Relaxed structures from a DFT study of interstitial O in a stack of monoclinic HfO2(010) between TiN(001) electrodes with 7.5 more O per nm²

They can include metastable forms and reference structures, such as a clean host or a free molecule. Learned potentials proposed many of the starting structures, and made any amorphous part.

A periodic cell (Hf56N60O129Ti60), relaxed in r2SCAN:
305
Lattice="10.59 0 0 3.6134 10.0883 0 0.1705 -0.6816 30.7804" pbc="T T T"
Ti 3.872 5.97 0.01
Ti 12.745 8.483 0.033
Ti 3.292 1.736 0.151
N 10.089 4.852 0.215
N 5.946 5.499 0.233
N 8.267 7.237 0.153
N 9.593 0.358 0.338
N 1.217 2.179 0.32
N 7.554 3.098 0.336
N 3.58 3.86 0.298
N 12.434 6.372 0.27
N 4.26 7.973 0.342
N 10.705 8.888 0.258
N 6.572 9.703 0.347
N 5.298 1.447 0.353
Ti 10.02 4.722 2.12
Ti 8.314 7.226 2.095
Ti 7.688 3.018 2.224
Ti 10.656 8.902 2.249
Ti 9.45 0.491 2.281
N 7.388 0.914 2.255
Ti 5.338 1.339 2.329
Ti 1.171 2.177 2.299
N 12.087 4.281 2.284
N 8.013 5.143 2.294
Ti 5.973 5.537 2.275
N 3.897 5.948 2.313
Ti 12.406 6.38 2.306
N 12.739 8.465 2.324
Ti 6.593 9.684 2.311
N 0.924 0.05 2.37
N 3.26 1.748 2.351
N 9.735 2.612 2.391
N 5.63 3.451 2.39
Ti 3.607 3.868 2.363
N 10.345 6.803 2.385
N 6.292 7.614 2.389
Ti 4.237 8.034 2.363
N 8.633 9.301 2.364
Ti 12.068 4.296 4.439
Ti 0.898 0.069 4.481
N 9.433 0.491 4.458
Ti 7.38 0.911 4.469
N 5.329 1.329 4.483
Ti 3.275 1.749 4.458
N 1.202 2.178 4.456
Ti 9.724 2.626 4.458
N 7.694 3.022 4.485
Ti 5.662 3.44 4.486
N 3.572 3.857 4.466
N 10.05 4.702 4.453
Ti 8.031 5.113 4.484
N 5.968 5.53 4.473
Ti 3.893 5.953 4.468
N 12.408 6.378 4.47
Ti 10.345 6.794 4.457
N 8.326 7.206 4.485
Ti 6.309 7.612 4.499
N 4.215 8.049 4.477
Ti 12.714 8.466 4.453
N 10.682 8.886 4.457
Ti 8.653 9.282 4.482
N 6.584 9.728 4.484
N 12.744 8.456 6.548
N 0.913 0.069 6.582
Ti 9.421 0.481 6.614
N 3.251 1.768 6.572
Ti 1.196 2.222 6.628
N 9.742 2.606 6.578
N 5.637 3.443 6.617
Ti 3.55 3.874 6.585
N 12.086 4.293 6.55
N 8.03 5.105 6.556
Ti 5.972 5.526 6.642
N 3.89 5.958 6.626
N 10.362 6.766 6.649
Ti 4.179 8.036 6.579
N 8.641 9.296 6.55
Ti 6.617 9.727 6.641
N 7.375 0.907 6.682
Ti 5.312 1.331 6.662
Ti 7.719 3.007 6.699
Ti 12.405 6.371 6.674
N 6.29 7.625 6.653
Ti 10.688 8.89 6.719
Ti 8.354 7.186 6.828
Ti 10.063 4.683 6.85
N 9.461 0.365 8.581
N 5.178 1.458 8.609
N 1.218 2.195 8.588
N 3.53 3.933 8.603
N 4.21 8.042 8.642
N 10.81 8.819 8.61
N 6.572 9.725 8.619
N 7.666 3.018 8.685
N 5.941 5.537 8.677
N 12.435 6.415 8.706
N 8.284 7.068 8.729
Ti 0.879 0.079 8.783
N 10.115 4.667 8.781
Ti 5.628 3.425 8.929
Ti 3.921 5.938 8.948
Ti 7.476 0.849 9.043
Ti 6.217 7.677 8.969
Ti 3.136 1.956 9.179
Ti 10.354 6.891 9.309
Ti 12.784 8.384 9.299
Ti 9.69 2.639 9.518
Ti 12.134 4.195 9.503
Ti 7.979 5.108 9.658
Ti 8.321 9.837 9.734
O 6.424 0.343 10.491
O 1.013 0.359 10.504
O 8.63 1.326 10.59
O 2.712 3.034 10.671
O 5.553 3.347 10.692
O 3.722 0.836 10.785
O 10.89 3.11 10.813
O 3.963 5.873 10.825
O 11.303 7.819 10.796
O 6.042 7.963 10.817
O 9.34 6.176 10.852
O 8.616 3.754 10.971
O 11.985 5.304 11.021
O 13.625 8.414 11.009
O 6.904 5.567 11.1
O 8.545 8.591 11.103
Hf 10.275 4.736 12.022
Hf 4.805 9.131 11.982
Hf 5.172 4.795 12.089
Hf 10.26 9.151 12.085
Hf 12.874 6.824 12.2
Hf 7.58 7.1 12.285
Hf 3.014 1.972 12.408
Hf 8.317 2.107 12.412
O 1.483 0.806 12.981
O 6.808 0.85 13.04
O 4.462 3.26 13.301
O 11.364 5.898 13.329
O 9.751 3.286 13.403
O 3.483 5.627 13.408
O 8.75 5.733 13.438
O 6.094 6.036 13.364
O 3.681 8.146 13.41
O 11.687 8.348 13.37
O 6.361 8.486 13.39
O 1.849 3.238 13.521
O 7.074 3.362 13.453
O 9.022 8.285 13.501
O 9.406 0.822 13.585
O 4.111 0.829 13.708
Hf 11.051 1.929 14.456
Hf 5.735 1.967 14.457
Hf 10.217 6.969 14.606
Hf 4.924 7.051 14.689
Hf 3.088 4.184 14.931
Hf 8.372 4.21 14.932
Hf 12.923 9.24 14.852
Hf 7.545 9.308 14.971
O 0.507 0.087 15.352
O 5.668 0.255 15.608
O 4.729 5.302 15.684
O 9.995 5.318 15.723
O 9.648 2.868 15.924
O 1.713 2.817 15.991
O 4.37 2.835 15.977
O 7.023 2.829 15.951
O 8.77 7.89 16.033
O 11.437 7.893 15.962
O 6.151 7.963 15.995
O 3.449 7.864 16.055
O 7.38 5.364 16.245
O 8.369 0.214 16.27
O 12.69 5.335 16.256
O 2.967 0.335 16.381
Hf 5.809 4.199 17.061
Hf 11.062 4.177 17.075
Hf 10.232 9.288 17.061
Hf 4.824 9.579 17.236
Hf 8.573 1.84 17.502
Hf 7.505 7.013 17.509
Hf 12.806 7.002 17.517
O 10.61 1.124 17.596
Hf 3.15 1.982 17.577
O 6.783 0.902 18.109
O 5.828 5.898 18.212
O 11.124 5.923 18.21
O 4.54 3.348 18.545
O 8.959 8.388 18.524
O 1.874 3.328 18.57
O 7.196 3.355 18.579
O 9.811 3.405 18.567
O 6.313 8.327 18.601
O 3.634 8.421 18.606
O 11.595 8.39 18.61
O 1.986 0.683 18.819
O 4.357 0.854 18.763
O 3.18 5.918 18.923
O 8.467 5.927 18.933
O 8.995 1.009 19.347
Hf 10.997 1.819 19.562
Hf 5.868 1.952 19.587
Hf 4.88 7.005 19.628
Hf 10.146 7.003 19.633
Hf 7.541 9.373 19.977
Hf 3.131 4.208 20.082
Hf 8.453 4.192 20.061
Hf 12.815 9.254 20.143
O 10.923 0.202 20.821
O 5.744 0.255 20.751
O 4.812 5.296 20.801
O 10.106 5.319 20.818
O 1.715 2.824 21.102
O 7.035 2.832 21.148
O 6.108 7.87 21.124
O 11.407 7.855 21.143
O 4.371 2.814 21.162
O 9.669 2.834 21.217
O 3.487 7.851 21.247
O 8.745 7.933 21.159
O 7.454 5.298 21.505
O 12.763 5.283 21.521
O 3.055 0.228 21.55
O 8.359 0.142 21.731
Hf 5.782 4.22 22.196
Hf 11.066 4.186 22.183
Hf 4.921 9.243 22.233
Hf 10.189 9.274 22.24
Hf 3.07 1.947 22.614
Hf 7.528 7.026 22.604
Hf 8.374 1.934 22.658
Hf 12.815 6.99 22.669
O 1.343 0.876 23.371
O 6.608 0.892 23.399
O 11.188 5.847 23.463
O 5.884 5.882 23.463
O 9.796 3.344 23.695
O 4.496 3.354 23.681
O 6.331 8.39 23.73
O 8.965 8.395 23.735
O 1.837 3.306 23.758
O 7.123 3.313 23.772
O 3.678 8.401 23.796
O 11.609 8.357 23.791
O 8.572 5.929 24.008
O 3.268 5.928 24.062
O 3.976 0.922 24.153
O 9.255 0.904 24.195
Hf 10.986 1.936 24.806
Hf 5.68 1.959 24.828
Hf 4.929 7.024 24.814
Hf 10.218 6.995 24.79
Hf 3.063 4.218 25.123
Hf 8.347 4.259 25.119
Hf 7.553 9.282 25.262
Hf 12.863 9.252 25.302
O 5.571 0.308 26.104
O 10.849 0.319 26.058
O 9.537 2.959 26.241
O 6.16 7.982 26.208
O 1.619 2.775 26.344
O 6.881 2.864 26.344
O 4.299 3.025 26.286
O 9.82 5.496 26.277
O 4.493 5.56 26.306
O 8.834 7.932 26.294
O 11.51 7.861 26.278
O 12.464 5.226 26.392
O 7.197 5.325 26.386
O 3.555 7.964 26.458
O 8.157 0.274 26.713
O 2.901 0.362 26.665
Hf 10.258 9.11 27.314
Hf 5.008 9.262 27.323
Hf 10.974 4.145 27.479
Hf 5.704 4.379 27.533
Hf 8.302 2.071 27.65
Hf 2.8 6.457 27.684
Hf 8.285 6.493 27.699
Hf 3.165 2.099 27.755
O 10.019 2.628 28.626
O 11.651 5.678 28.645
O 4.92 2.806 28.712
O 6.579 5.909 28.692
O 9.933 7.475 28.746
O 0.627 0.282 28.934
O 1.925 3.274 28.911
O 7.246 3.4 28.92
O 9.218 5.045 28.856
O 4.011 5.355 28.905
O 7.658 8.118 28.89
O 12.985 7.901 29.046
O 5.244 8.169 29.046
O 6.307 -0.183 29.122
O 3.303 0.752 29.199
O 8.512 0.803 29.25
Ti 10.243 1.37 29.992
Ti 10.567 6.122 30.095
Ti 6.418 7.019 30.221
Ti 8.859 8.588 30.192
Ti 5.763 2.843 30.439
Ti 8.194 4.34 30.412
Ti 4.823 9.249 30.545
Ti 7.451 0.292 30.688
Ti 1.743 3.557 30.769

A periodic cell (Hf56N60O129Ti60), relaxed in r2SCAN:
305
Lattice="10.59 0 0 3.6134 10.0883 0 0.1705 -0.6816 30.7804" pbc="T T T"
Ti 1.584 4.239 0.032
Ti 12.763 8.48 0.047
Ti 3.897 5.966 0.054
Ti 3.301 1.72 0.167
N 10.102 4.825 0.217
N 5.963 5.477 0.246
N 8.298 7.23 0.16
N 9.587 0.37 0.341
N 1.23 2.164 0.323
N 7.594 3.083 0.333
N 3.598 3.85 0.302
N 12.443 6.371 0.267
N 4.27 7.976 0.344
N 10.716 8.882 0.26
N 5.314 1.427 0.358
N 6.588 9.699 0.351
Ti 10.032 4.716 2.138
Ti 8.328 7.22 2.103
Ti 7.702 3.009 2.236
Ti 9.461 0.489 2.298
N 7.401 0.908 2.26
Ti 5.354 1.33 2.336
Ti 1.184 2.171 2.316
N 12.104 4.275 2.277
N 8.027 5.137 2.296
Ti 5.989 5.533 2.284
N 3.91 5.944 2.31
Ti 12.417 6.374 2.317
N 12.752 8.463 2.326
Ti 10.668 8.899 2.26
Ti 6.606 9.677 2.327
N 0.935 0.045 2.366
N 3.274 1.742 2.353
N 9.748 2.607 2.392
N 5.646 3.441 2.388
Ti 3.622 3.856 2.368
N 10.36 6.797 2.381
N 6.305 7.608 2.387
Ti 4.253 8.035 2.368
N 8.647 9.295 2.364
Ti 12.083 4.288 4.434
Ti 0.911 0.066 4.485
N 9.447 0.487 4.46
Ti 7.394 0.906 4.472
N 5.341 1.324 4.484
Ti 3.288 1.745 4.459
N 1.215 2.174 4.459
Ti 9.737 2.622 4.461
N 7.707 3.02 4.485
Ti 5.674 3.436 4.491
N 3.585 3.851 4.467
N 10.063 4.698 4.453
Ti 8.042 5.107 4.485
N 5.981 5.523 4.473
Ti 3.906 5.949 4.472
N 12.421 6.376 4.471
Ti 10.359 6.792 4.459
N 8.339 7.201 4.49
Ti 6.319 7.611 4.51
N 4.226 8.048 4.477
Ti 12.728 8.463 4.453
N 10.695 8.879 4.459
Ti 8.664 9.277 4.484
N 6.596 9.726 4.485
N 0.924 0.07 6.591
Ti 9.434 0.481 6.607
Ti 5.326 1.322 6.649
N 3.262 1.767 6.577
Ti 1.205 2.223 6.617
N 9.754 2.604 6.579
N 5.649 3.436 6.618
Ti 3.559 3.864 6.576
N 12.097 4.292 6.557
N 8.042 5.102 6.563
Ti 5.984 5.525 6.628
N 3.902 5.955 6.634
N 10.374 6.761 6.646
Ti 4.189 8.043 6.576
N 12.756 8.458 6.555
N 8.654 9.292 6.553
Ti 6.628 9.728 6.629
N 7.386 0.903 6.686
Ti 7.733 3 6.685
Ti 12.413 6.365 6.659
N 6.298 7.624 6.667
Ti 10.699 8.889 6.707
Ti 10.073 4.679 6.841
Ti 8.37 7.183 6.807
N 9.474 0.385 8.587
N 5.195 1.444 8.603
N 1.221 2.204 8.592
N 3.541 3.925 8.6
N 4.214 8.049 8.641
N 10.816 8.81 8.609
N 6.581 9.737 8.621
N 7.685 3.017 8.686
N 5.959 5.528 8.679
N 12.439 6.418 8.7
N 8.3 7.07 8.727
Ti 0.896 0.091 8.775
N 10.103 4.671 8.785
Ti 5.638 3.419 8.902
Ti 3.914 5.934 8.892
Ti 6.226 7.661 8.913
Ti 7.483 0.841 9.025
Ti 3.163 1.943 9.166
Ti 10.371 6.882 9.299
Ti 12.801 8.395 9.256
Ti 9.686 2.621 9.506
Ti 12.144 4.156 9.473
Ti 7.987 5.098 9.584
Ti 8.33 9.827 9.686
O 6.429 0.343 10.483
O 1.054 0.388 10.519
O 8.638 1.302 10.606
O 2.729 3.046 10.676
O 5.565 3.304 10.681
O 3.744 0.834 10.781
O 10.894 3.095 10.821
O 3.93 5.879 10.824
O 11.312 7.821 10.811
O 6.05 7.936 10.812
O 9.327 6.183 10.871
O 8.615 3.741 10.981
O 11.97 5.305 11.007
O 13.638 8.42 11.002
O 6.902 5.529 11.073
O 8.54 8.601 11.112
Hf 4.809 9.118 11.927
Hf 10.271 4.723 11.983
Hf 5.162 4.773 11.992
Hf 10.256 9.157 12.047
Hf 12.863 6.819 12.127
Hf 7.584 7.066 12.203
Hf 2.994 1.948 12.37
Hf 8.308 2.115 12.391
O 1.481 0.772 13.043
O 6.799 0.86 13.028
O 4.435 3.261 13.272
O 11.369 5.888 13.316
O 6.098 5.975 13.321
O 9.738 3.296 13.427
O 3.479 5.679 13.428
O 3.671 8.218 13.428
O 6.351 8.432 13.392
O 11.664 8.355 13.395
O 1.837 3.235 13.501
O 7.073 3.347 13.49
O 8.742 5.737 13.466
O 9.026 8.279 13.501
O 9.386 0.83 13.61
O 4.119 0.811 13.686
Hf 11.029 1.938 14.413
Hf 5.714 1.963 14.417
Hf 4.917 7.008 14.551
Hf 10.236 6.97 14.556
Hf 3.069 4.198 14.874
Hf 8.359 4.222 14.919
Hf 7.598 9.264 14.896
Hf 12.884 9.259 14.858
O 0.397 0.206 15.526
O 5.705 0.245 15.583
O 4.723 5.302 15.666
O 10.002 5.305 15.701
O 4.303 2.829 15.944
O 1.656 2.846 15.974
O 6.954 2.838 15.985
O 9.597 2.824 15.992
O 3.477 7.873 16.011
O 6.143 7.908 15.963
O 11.445 7.907 15.968
O 8.786 7.879 16.061
O 12.693 5.331 16.258
O 7.389 5.35 16.29
O 3.047 0.243 16.36
O 8.346 0.246 16.354
Hf 4.9 9.291 17.045
Hf 5.737 4.229 17.052
Hf 11.033 4.212 17.051
Hf 10.214 9.283 17.061
Hf 3.039 1.967 17.459
Hf 8.35 1.953 17.491
Hf 7.502 7.023 17.511
Hf 12.802 6.998 17.49
O 1.26 0.997 18.015
O 6.625 0.905 18.183
O 5.805 5.941 18.212
O 11.104 5.939 18.194
O 4.473 3.343 18.506
O 9.778 3.335 18.521
O 3.619 8.351 18.491
O 1.821 3.362 18.625
O 7.129 3.354 18.605
O 6.272 8.413 18.603
O 8.932 8.414 18.56
O 11.59 8.402 18.62
O 3.155 5.925 18.941
O 8.457 5.944 18.932
O 3.917 0.919 18.988
O 9.294 0.893 18.999
Hf 5.681 1.96 19.649
Hf 11.002 1.979 19.628
Hf 4.857 7.02 19.646
Hf 10.163 7.012 19.644
Hf 3.105 4.221 20.085
Hf 8.386 4.23 20.078
Hf 7.556 9.273 20.091
Hf 12.858 9.252 20.091
O 0.9 -0.054 20.226
O 5.64 0.246 20.768
O 4.807 5.309 20.799
O 10.109 5.309 20.787
O 1.666 2.801 21.135
O 6.943 2.842 21.123
O 6.168 7.841 21.131
O 11.449 7.867 21.124
O 4.315 2.842 21.183
O 9.587 2.874 21.159
O 3.506 7.914 21.224
O 8.801 7.884 21.202
O 10.624 0.466 21.307
O 8.2 0.258 21.489
O 7.454 5.289 21.529
O 12.754 5.281 21.526
O 3.081 0.21 21.637
Hf 5.753 4.23 22.23
Hf 11.04 4.214 22.216
Hf 10.203 9.267 22.24
Hf 5.004 9.227 22.313
Hf 3.077 1.945 22.696
Hf 8.332 1.936 22.657
Hf 7.55 7.002 22.67
Hf 12.836 6.995 22.68
O 6.635 0.872 23.419
O 11.182 5.877 23.443
O 1.434 0.84 23.492
O 5.888 5.887 23.48
O 4.495 3.343 23.697
O 9.783 3.33 23.667
O 6.337 8.38 23.742
O 8.969 8.388 23.749
O 11.625 8.381 23.741
O 1.825 3.322 23.758
O 7.119 3.314 23.762
O 3.695 8.375 23.793
O 8.582 5.903 24.018
O 9.293 0.864 24.09
O 3.261 5.912 24.059
O 4.018 0.91 24.169
Hf 10.978 1.948 24.828
Hf 10.212 6.999 24.815
Hf 5.689 1.964 24.872
Hf 4.915 7.008 24.865
Hf 3.049 4.214 25.176
Hf 8.332 4.251 25.17
Hf 7.545 9.296 25.32
Hf 12.857 9.26 25.307
O 5.55 0.317 26.144
O 10.805 0.336 26.07
O 9.539 2.944 26.225
O 11.496 7.88 26.239
O 6.139 7.998 26.219
O 1.624 2.797 26.334
O 6.901 2.878 26.338
O 4.301 3.004 26.287
O 4.494 5.539 26.306
O 9.824 5.487 26.266
O 8.83 7.931 26.305
O 7.198 5.344 26.404
O 12.465 5.253 26.404
O 3.542 7.96 26.455
O 8.136 0.287 26.67
O 2.868 0.374 26.671
Hf 10.259 9.111 27.335
Hf 4.976 9.28 27.356
Hf 10.982 4.154 27.524
Hf 5.709 4.404 27.6
Hf 8.312 2.065 27.676
Hf 2.817 6.448 27.737
Hf 8.301 6.499 27.745
Hf 3.171 2.106 27.797
O 10.028 2.619 28.614
O 4.932 2.803 28.718
O 11.667 5.691 28.654
O 6.599 5.917 28.717
O 9.955 7.48 28.746
O 1.929 3.285 28.912
O 7.258 3.398 28.917
O 9.242 5.037 28.858
O 4.049 5.341 28.904
O 7.677 8.125 28.907
O 0.622 0.301 28.952
O 13.007 7.915 29.048
O 5.249 8.179 29.048
O 6.32 -0.171 29.123
O 3.315 0.744 29.201
O 8.53 0.78 29.23
Ti 10.233 1.399 30.046
Ti 10.582 6.124 30.143
Ti 8.887 8.599 30.222
Ti 6.425 7.07 30.251
Ti 8.203 4.335 30.429
Ti 5.772 2.822 30.466
Ti 4.814 9.281 30.561
Ti 7.481 0.287 30.698

A periodic cell (Hf56N60O129Ti60), relaxed in r2SCAN:
305
Lattice="10.59 0 0 3.6134 10.0883 0 0.1705 -0.6816 30.7804" pbc="T T T"
Ti 12.763 8.484 0.018
Ti 3.31 1.749 0.191
N 10.104 4.864 0.215
N 5.962 5.505 0.236
N 8.278 7.249 0.159
N 9.608 0.358 0.338
N 1.223 2.195 0.337
N 7.577 3.094 0.328
N 3.59 3.873 0.321
N 12.458 6.374 0.279
N 10.723 8.897 0.252
N 5.322 1.445 0.366
N 4.272 7.972 0.353
N 6.583 9.711 0.364
Ti 10.036 4.729 2.111
Ti 8.328 7.231 2.092
Ti 7.705 3.022 2.217
Ti 10.671 8.905 2.245
Ti 9.464 0.491 2.281
N 7.404 0.917 2.264
Ti 5.36 1.34 2.339
Ti 1.18 2.187 2.308
N 12.098 4.289 2.305
N 8.029 5.146 2.304
Ti 5.989 5.542 2.275
N 3.912 5.953 2.331
Ti 12.419 6.385 2.303
N 12.752 8.469 2.332
Ti 6.605 9.686 2.323
N 0.937 0.055 2.38
N 3.274 1.755 2.378
N 9.748 2.617 2.4
N 5.647 3.456 2.398
Ti 3.621 3.881 2.376
N 10.36 6.808 2.393
N 6.306 7.618 2.4
Ti 4.25 8.036 2.368
N 8.649 9.304 2.376
Ti 0.91 0.074 4.492
N 9.448 0.494 4.465
Ti 7.397 0.911 4.479
N 5.343 1.332 4.491
Ti 3.288 1.754 4.47
N 1.215 2.184 4.467
Ti 9.735 2.629 4.467
N 7.708 3.026 4.49
Ti 5.678 3.446 4.496
N 3.584 3.862 4.475
Ti 12.079 4.299 4.455
N 10.063 4.706 4.466
Ti 8.045 5.117 4.492
N 5.982 5.533 4.479
Ti 3.906 5.959 4.487
N 12.421 6.381 4.477
Ti 10.359 6.799 4.465
N 8.34 7.209 4.498
Ti 6.322 7.614 4.513
N 4.228 8.054 4.485
Ti 12.727 8.473 4.463
N 10.696 8.889 4.463
Ti 8.667 9.284 4.491
N 6.597 9.733 4.495
N 0.926 0.075 6.598
Ti 9.435 0.485 6.619
N 3.262 1.772 6.583
Ti 1.206 2.225 6.638
N 9.755 2.61 6.587
N 5.65 3.444 6.627
Ti 3.563 3.874 6.587
N 12.097 4.297 6.564
N 8.043 5.107 6.566
Ti 5.984 5.528 6.64
N 3.902 5.962 6.641
Ti 4.191 8.045 6.586
N 12.757 8.461 6.562
N 8.654 9.298 6.559
Ti 6.629 9.734 6.649
N 7.388 0.908 6.693
Ti 5.328 1.331 6.662
Ti 7.732 3.008 6.699
Ti 12.415 6.375 6.676
N 10.375 6.768 6.657
N 6.301 7.63 6.668
Ti 10.701 8.893 6.723
Ti 8.369 7.188 6.826
Ti 10.074 4.685 6.853
N 9.477 0.381 8.595
N 5.19 1.456 8.611
N 1.226 2.205 8.603
N 3.539 3.933 8.61
N 10.826 8.816 8.615
N 6.581 9.733 8.629
N 7.684 3.022 8.692
N 5.956 5.536 8.681
N 12.44 6.416 8.714
N 8.299 7.062 8.734
N 4.216 8.051 8.651
Ti 0.894 0.088 8.796
N 10.116 4.672 8.795
Ti 5.641 3.425 8.913
Ti 3.922 5.938 8.926
Ti 6.225 7.666 8.948
Ti 7.486 0.844 9.039
Ti 3.154 1.966 9.181
Ti 10.365 6.884 9.314
Ti 12.797 8.389 9.283
Ti 9.692 2.632 9.528
Ti 12.141 4.188 9.501
Ti 7.989 5.101 9.621
Ti 8.322 9.845 9.723
O 6.43 0.339 10.488
O 1.057 0.386 10.534
O 8.636 1.312 10.606
O 2.726 3.051 10.685
O 5.569 3.315 10.683
O 3.735 0.849 10.79
O 10.897 3.102 10.833
O 3.947 5.874 10.825
O 11.309 7.822 10.811
O 6.043 7.943 10.814
O 9.334 6.179 10.872
O 8.62 3.744 10.983
O 11.973 5.311 11.028
O 13.635 8.419 11.015
O 6.903 5.536 11.082
O 8.537 8.596 11.106
Hf 10.269 4.726 12.016
Hf 5.159 4.765 12.03
Hf 4.803 9.119 11.964
Hf 10.253 9.15 12.071
Hf 12.854 6.835 12.177
Hf 7.581 7.071 12.236
Hf 2.965 1.95 12.397
Hf 8.298 2.106 12.408
O 6.792 0.851 13.033
O 1.461 0.763 13.069
O 4.413 3.253 13.272
O 11.361 5.889 13.336
O 6.092 5.984 13.332
O 9.723 3.287 13.428
O 3.472 5.661 13.42
O 3.665 8.2 13.44
O 6.348 8.438 13.379
O 11.669 8.351 13.388
O 1.809 3.234 13.514
O 7.049 3.35 13.464
O 8.737 5.726 13.452
O 9.02 8.265 13.493
O 9.377 0.82 13.613
O 4.106 0.803 13.667
Hf 5.691 1.961 14.425
Hf 11.003 1.938 14.453
Hf 4.901 6.996 14.588
Hf 10.217 6.966 14.59
Hf 3.038 4.194 14.903
Hf 8.338 4.214 14.925
Hf 7.574 9.274 14.915
Hf 12.872 9.262 14.892
O 0.36 0.22 15.58
O 5.672 0.241 15.577
O 4.695 5.29 15.665
O 9.974 5.301 15.71
O 4.279 2.82 15.937
O 1.627 2.836 15.993
O 6.932 2.843 15.956
O 9.579 2.824 15.984
O 3.469 7.869 16.035
O 6.134 7.906 15.953
O 8.769 7.875 16.04
O 11.436 7.909 15.96
O 2.995 0.26 16.327
O 8.312 0.254 16.322
O 7.366 5.348 16.264
O 12.664 5.344 16.252
Hf 5.724 4.215 17.061
Hf 11.022 4.221 17.089
Hf 4.898 9.271 17.083
Hf 10.201 9.282 17.07
Hf 3.034 1.96 17.487
Hf 8.337 1.954 17.492
Hf 7.51 6.996 17.516
Hf 12.786 6.999 17.53
O 6.618 0.916 18.139
O 1.323 0.893 18.178
O 5.797 5.93 18.186
O 11.093 5.943 18.218
O 4.462 3.34 18.495
O 9.767 3.333 18.525
O 3.622 8.385 18.543
O 8.937 8.385 18.531
O 1.823 3.35 18.596
O 7.12 3.363 18.587
O 6.282 8.39 18.567
O 11.57 8.399 18.604
O 3.992 0.891 18.903
O 3.148 5.9 18.915
O 8.447 5.927 18.933
O 9.237 0.897 18.958
Hf 5.693 1.96 19.641
Hf 4.836 6.987 19.633
Hf 10.984 1.945 19.664
Hf 10.149 7.035 19.703
Hf 7.557 9.258 20.047
Hf 3.096 4.186 20.102
Hf 8.405 4.216 20.082
Hf 12.784 9.277 20.127
O 5.691 0.229 20.693
O 10.88 0.235 20.771
O 4.793 5.287 20.78
O 10.093 5.302 20.799
O 1.691 2.818 21.105
O 6.988 2.818 21.113
O 6.113 7.83 21.075
O 4.344 2.817 21.164
O 9.644 2.839 21.165
O 3.456 7.871 21.187
O 8.737 7.906 21.194
O 11.39 7.895 21.159
O 2.898 0.24 21.366
O 7.448 5.295 21.495
O 12.738 5.299 21.497
O 8.247 0.268 21.563
Hf 5.776 4.216 22.193
Hf 11.08 4.191 22.207
Hf 4.904 9.219 22.17
Hf 10.073 9.457 22.385
Hf 3.162 1.774 22.712
Hf 8.432 1.945 22.707
Hf 7.551 7 22.661
Hf 12.788 7.002 22.67
O 4.736 0.493 23.226
O 1.376 0.825 23.301
O 5.886 5.894 23.447
O 11.182 5.854 23.445
O 6.338 8.434 23.632
O 7.003 0.849 23.7
O 1.826 3.314 23.718
O 7.133 3.33 23.71
O 9.822 3.319 23.693
O 4.532 3.38 23.668
O 3.67 8.365 23.743
O 8.991 8.262 23.769
O 11.615 8.365 23.786
O 8.578 5.851 24.002
O 9.466 0.845 24.08
O 3.244 5.886 24.05
O 3.398 1.434 24.804
Hf 5.611 1.906 24.764
Hf 11.1 1.901 24.782
Hf 4.897 7.012 24.787
Hf 10.214 6.969 24.807
Hf 3.073 4.136 25.099
Hf 8.331 4.214 25.128
Hf 7.489 9.459 25.144
Hf 12.862 9.271 25.274
O 5.53 0.327 26.056
O 10.899 0.307 26.052
O 6.131 8.032 26.086
O 9.564 2.926 26.22
O 6.898 2.848 26.294
O 9.803 5.481 26.295
O 4.496 5.618 26.327
O 11.482 7.865 26.277
O 8.788 7.965 26.288
O 1.632 2.771 26.392
O 4.362 3.144 26.394
O 12.463 5.205 26.354
O 7.196 5.322 26.385
O 3.51 7.959 26.417
O 8.144 0.28 26.664
O 2.968 0.229 26.891
Hf 10.221 9.116 27.275
Hf 5.001 9.209 27.322
Hf 10.983 4.135 27.461
Hf 5.716 4.372 27.519
Hf 8.309 2.065 27.619
Hf 2.809 6.432 27.634
Hf 3.199 2.072 27.725
Hf 8.289 6.512 27.672
O 10.021 2.636 28.626
O 11.669 5.663 28.636
O 4.961 2.793 28.75
O 6.596 5.928 28.699
O 9.946 7.484 28.73
O 0.66 0.279 28.943
O 1.953 3.254 28.921
O 7.283 3.412 28.895
O 9.23 5.069 28.864
O 4.017 5.348 28.907
O 7.67 8.127 28.902
O 13.025 7.875 29.039
O 6.311 -0.177 29.105
O 5.265 8.161 29.063
O 8.53 0.79 29.225
O 3.351 0.817 29.264
Ti 10.258 1.363 29.969
Ti 10.574 6.133 30.06
Ti 6.443 7.005 30.226
Ti 8.866 8.609 30.182
Ti 5.775 2.841 30.444
Ti 8.214 4.34 30.392
Ti 4.847 9.248 30.553
Ti 7.468 0.293 30.668
Ti 1.758 3.548 30.744
Ti 4.053 5.29 30.771
